Relaxed structures from a DFT study of Sc(CH3NC(CH3)NCH2) adsorbed on Al/Sc-terminated Al3Sc(111) precovered with 12.1 N per nm²

They can include metastable forms and reference structures, such as a clean host or a free molecule. Learned potentials proposed many of the starting structures, and made any amorphous part.

A slab (Al48C4H8N16Sc17), relaxed in rev-vdW-DF2 with the first 32 atoms held:
93
Lattice="11.5808 0 0 -5.7904 10.0292 0 0 0 27.5" pbc="T T F"
Sc 0 0 6
Al 2.895 0 6
Sc 5.79 0 6
Al 8.686 0 6
Al -1.448 2.507 6
Al 1.448 2.507 6
Al 4.343 2.507 6
Al 7.238 2.507 6
Sc -2.895 5.015 6
Al 0 5.015 6
Sc 2.895 5.015 6
Al 5.79 5.015 6
Al -4.343 7.522 6
Al -1.448 7.522 6
Al 1.448 7.522 6
Al 4.343 7.522 6
Al 1.448 0.836 8.364
Al 4.343 0.836 8.364
Al 7.238 0.836 8.364
Al 10.133 0.836 8.364
Sc 0 3.343 8.364
Al 2.895 3.343 8.364
Sc 5.79 3.343 8.364
Al 8.686 3.343 8.364
Al -1.448 5.85 8.364
Al 1.448 5.85 8.364
Al 4.343 5.85 8.364
Al 7.238 5.85 8.364
Sc -2.895 8.358 8.364
Al 0 8.358 8.364
Sc 2.895 8.358 8.364
Al 5.79 8.358 8.364
Al -0.018 1.708 10.577
Al -1.367 4.232 10.641
Al 7.191 4.123 10.721
Al 1.391 4.233 10.733
Al -2.841 6.645 10.719
Al 2.83 6.64 10.713
Al -1.422 9.197 10.749
Al 1.405 9.23 10.734
Al 5.754 1.677 10.786
Al 4.27 4.152 10.751
Sc 5.785 6.563 10.777
Al -4.267 9.129 10.808
Al 4.303 9.181 10.773
Sc 2.838 1.709 10.85
Sc 8.691 1.782 10.913
Sc -0.011 6.683 11.668
N 4.264 9.16 12.728
N -4.191 9.091 12.802
Sc 0.055 0.354 13.01
N 5.796 6.592 12.957
Al 4.389 2.565 13.079
Sc -2.687 4.803 13.054
Al 8.561 0.002 13.247
N 8.789 1.851 13.247
Al -4.132 7.321 13.16
Al 4.212 7.424 13.21
Sc -0.028 9.807 13.331
N 2.707 1.805 13.375
Al 7.035 2.483 13.416
Al 5.635 4.83 13.405
Sc 2.54 4.976 13.414
Al -2.788 10.012 13.475
N -0.013 6.638 13.759
N 7.111 4.124 14.26
N 3.07 6.646 14.305
Al 10.076 2.429 14.431
N -3.04 6.568 14.407
N 1.582 9.338 14.356
Al 1.413 2.481 14.521
N -1.557 9.266 14.521
N -0.045 1.449 14.697
Al -1.46 7.479 14.691
Al 1.536 7.546 14.728
N -1.683 4.166 14.872
N 1.418 4.207 14.903
Al -0.112 5.15 14.978
Sc 8.246 5.067 15.698
N -0.629 6.588 16.441
C 0.731 7.234 16.555
H 0.641 8.228 17.026
H 1.391 6.616 17.189
N -2.517 5.836 17.604
C -1.332 6.413 17.62
H 7.333 5.19 18.596
C 8.292 5.679 18.834
H -0.54 7.993 18.828
C -0.715 6.909 18.897
H 0.273 6.451 19.041
H -3.534 6.644 19.306
H -2.782 5.043 19.578
H -1.337 6.704 19.771

A slab (Al48C4H8N16Sc17), relaxed in rev-vdW-DF2 with the first 32 atoms held:
93
Lattice="11.5808 0 0 -5.7904 10.0292 0 0 0 27.5" pbc="T T F"
Sc 0 0 6
Al 2.895 0 6
Sc 5.79 0 6
Al 8.686 0 6
Al -1.448 2.507 6
Al 1.448 2.507 6
Al 4.343 2.507 6
Al 7.238 2.507 6
Sc -2.895 5.015 6
Al 0 5.015 6
Sc 2.895 5.015 6
Al 5.79 5.015 6
Al -4.343 7.522 6
Al -1.448 7.522 6
Al 1.448 7.522 6
Al 4.343 7.522 6
Al 1.448 0.836 8.364
Al 4.343 0.836 8.364
Al 7.238 0.836 8.364
Al 10.133 0.836 8.364
Sc 0 3.343 8.364
Al 2.895 3.343 8.364
Sc 5.79 3.343 8.364
Al 8.686 3.343 8.364
Al -1.448 5.85 8.364
Al 1.448 5.85 8.364
Al 4.343 5.85 8.364
Al 7.238 5.85 8.364
Sc -2.895 8.358 8.364
Al 0 8.358 8.364
Sc 2.895 8.358 8.364
Al 5.79 8.358 8.364
Al -0.035 1.767 10.631
Al -2.811 6.737 10.633
Al 7.202 4.144 10.711
Al -1.417 4.261 10.723
Al 2.89 6.67 10.739
Al -4.324 9.13 10.651
Al -1.452 9.173 10.694
Al 1.412 9.191 10.696
Sc 8.69 1.741 10.808
Al 4.284 4.136 10.764
Al 1.379 4.227 10.772
Al 4.352 9.165 10.807
Sc 2.76 1.635 10.88
Sc 5.876 6.605 10.918
Al 5.721 1.601 10.978
Sc -0.021 6.732 11.661
N 4.327 9.214 12.75
Sc 0.274 0.204 13.02
N 5.671 1.674 12.954
N 8.748 1.757 13.01
Sc -3.051 5.338 13.028
Al 4.136 2.652 13.159
Al -1.349 2.82 13.191
N 5.974 6.639 13.209
Al 4.305 7.47 13.213
N 2.621 1.558 13.301
Al 7.18 2.597 13.332
Sc 2.655 5.165 13.306
Al 2.817 10.018 13.34
Al 1.203 2.778 13.412
Sc -0.13 9.648 13.47
Al 5.553 4.875 13.608
N -0.074 6.894 13.763
N 7.057 4.109 14.331
Al 7.103 7.602 14.289
Al 2.773 0.085 14.43
N -1.668 4.235 14.352
N 3.146 6.757 14.35
N 1.59 9.393 14.432
N 1.373 4.205 14.496
N -4.636 9.342 14.575
Al -0.114 5.193 14.675
N -3.079 6.586 14.814
Al 1.581 7.607 14.782
N -1.525 9.294 14.906
Al -1.468 7.494 14.97
Sc 8.493 4.713 15.68
N -0.47 6.323 16.441
C 0.846 7.053 16.572
H 1.579 6.407 17.083
H 0.715 7.965 17.18
N -2.098 5.102 17.604
C -1.022 5.861 17.626
H 8.028 3.963 18.592
C 8.895 4.596 18.841
C -0.362 6.244 18.92
H 0.634 5.781 18.987
H -0.196 7.329 18.953
H -1.986 3.966 19.415
H -3.054 5.401 19.499
H -0.95 5.942 19.791

A slab (Al48C4H8N16Sc17), relaxed in rev-vdW-DF2 with the first 32 atoms held:
93
Lattice="11.5808 0 0 -5.7904 10.0292 0 0 0 27.5" pbc="T T F"
Sc 0 0 6
Al 2.895 0 6
Sc 5.79 0 6
Al 8.686 0 6
Al -1.448 2.507 6
Al 1.448 2.507 6
Al 4.343 2.507 6
Al 7.238 2.507 6
Sc -2.895 5.015 6
Al 0 5.015 6
Sc 2.895 5.015 6
Al 5.79 5.015 6
Al -4.343 7.522 6
Al -1.448 7.522 6
Al 1.448 7.522 6
Al 4.343 7.522 6
Al 1.448 0.836 8.364
Al 4.343 0.836 8.364
Al 7.238 0.836 8.364
Al 10.133 0.836 8.364
Sc 0 3.343 8.364
Al 2.895 3.343 8.364
Sc 5.79 3.343 8.364
Al 8.686 3.343 8.364
Al -1.448 5.85 8.364
Al 1.448 5.85 8.364
Al 4.343 5.85 8.364
Al 7.238 5.85 8.364
Sc -2.895 8.358 8.364
Al 0 8.358 8.364
Sc 2.895 8.358 8.364
Al 5.79 8.358 8.364
Al -0.018 1.726 10.58
Al 7.245 4.117 10.734
Al -1.37 4.223 10.655
Al 4.259 4.163 10.735
Al 1.374 4.256 10.732
Al -2.863 6.704 10.704
Al 2.847 6.665 10.705
Al -1.47 9.214 10.681
Al 1.43 9.206 10.698
Al 4.342 9.158 10.746
Sc 2.787 1.739 10.847
Sc 5.8 6.55 10.777
Al -4.319 9.156 10.821
Al 5.757 1.67 10.905
Sc 8.744 1.737 10.896
Sc -0.021 6.71 11.509
N 4.208 9.214 12.696
N -4.206 9.2 12.83
N 5.69 1.703 12.915
Sc -0.016 0.41 13.037
Sc -2.672 5.01 13.003
N 5.806 6.66 12.975
Al 4.229 2.791 13.14
Al 4.211 7.474 13.123
Sc -0.12 9.68 13.148
Al -4.146 7.428 13.15
Al 2.614 9.9 13.247
Al 7.191 2.641 13.309
N 8.75 1.708 13.355
N 2.656 1.879 13.368
Sc 2.544 5.13 13.365
Al 5.625 4.926 13.46
Al 2.965 0.083 13.556
N -0.037 6.826 13.663
N 7.094 4.178 14.279
N 3.067 6.803 14.298
Al 10.047 2.498 14.379
N -3.064 6.68 14.423
Al 1.361 2.606 14.46
N -1.529 9.373 14.539
Al 1.513 7.688 14.57
N -0.064 1.553 14.706
Al -1.486 7.584 14.694
N -1.675 4.27 14.765
N 1.41 4.337 14.828
Al -0.114 5.271 14.851
Sc 8.268 5.132 15.669
N -0.569 6.722 16.354
C 0.739 7.475 16.433
H 0.585 8.444 16.936
H 1.476 6.896 17.015
N -2.355 5.813 17.562
C -1.191 6.426 17.557
H 7.616 4.962 18.603
C -3.014 5.476 18.821
C -0.493 6.813 18.83
H -0.312 7.897 18.845
H 0.497 6.338 18.874
H -2.416 4.791 19.445
H -3.266 6.366 19.42
H -1.062 6.535 19.721

A slab (Al48N14Sc16), relaxed in rev-vdW-DF2 with the first 32 atoms held:
78
Lattice="11.5808 0 0 -5.7904 10.0292 0 0 0 27.5" pbc="T T F"
Sc 0 0 6
Al 2.895 0 6
Sc 5.79 0 6
Al 8.686 0 6
Al -1.448 2.507 6
Al 1.448 2.507 6
Al 4.343 2.507 6
Al 7.238 2.507 6
Sc -2.895 5.015 6
Al 0 5.015 6
Sc 2.895 5.015 6
Al 5.79 5.015 6
Al -4.343 7.522 6
Al -1.448 7.522 6
Al 1.448 7.522 6
Al 4.343 7.522 6
Al 1.448 0.836 8.364
Al 4.343 0.836 8.364
Al 7.238 0.836 8.364
Al 10.133 0.836 8.364
Sc 0 3.343 8.364
Al 2.895 3.343 8.364
Sc 5.79 3.343 8.364
Al 8.686 3.343 8.364
Al -1.448 5.85 8.364
Al 1.448 5.85 8.364
Al 4.343 5.85 8.364
Al 7.238 5.85 8.364
Sc -2.895 8.358 8.364
Al 0 8.358 8.364
Sc 2.895 8.358 8.364
Al 5.79 8.358 8.364
Al -4.332 9.108 10.638
Al -0.053 1.756 10.672
Al 1.432 4.222 10.713
Al 7.286 4.179 10.672
Al -2.832 6.716 10.728
Sc 0.05 6.735 10.701
Al -1.452 9.171 10.706
Al 1.427 9.22 10.695
Sc 8.674 1.7 10.761
Al 4.309 4.119 10.774
Al 2.942 6.665 10.755
Al 4.362 9.15 10.807
Sc 2.771 1.621 10.852
Al 5.721 1.596 10.977
Sc 5.868 6.602 10.99
Al -1.458 4.343 11.109
N 4.332 9.131 12.762
N 5.682 1.624 12.938
Sc 0.285 0.104 13.013
N 8.69 1.704 12.968
Al 4.167 2.623 13.149
N -1.433 4.384 13.123
N 2.654 1.518 13.237
Al -1.309 2.539 13.204
Al 1.233 2.7 13.18
Al 2.762 9.931 13.188
Sc 2.74 5.122 13.265
N 5.981 6.564 13.401
Al 4.34 7.429 13.357
Sc 8.285 5.304 13.47
Sc -0.17 9.636 13.46
Al 7.159 2.444 13.564
Al 5.503 4.825 13.974
Al -0.113 5.159 14.145
N 1.345 4.142 14.242
N 7.035 3.994 14.385
N 1.59 9.352 14.386
Al 2.733 0.141 14.467
N 3.147 6.68 14.455
Al 7.088 7.613 14.494
N -4.662 9.375 14.635
N 0.001 6.819 14.822
Al 1.637 7.604 14.779
N -3.046 6.674 14.917
N -1.529 9.426 14.925
Al -1.574 7.645 15.123
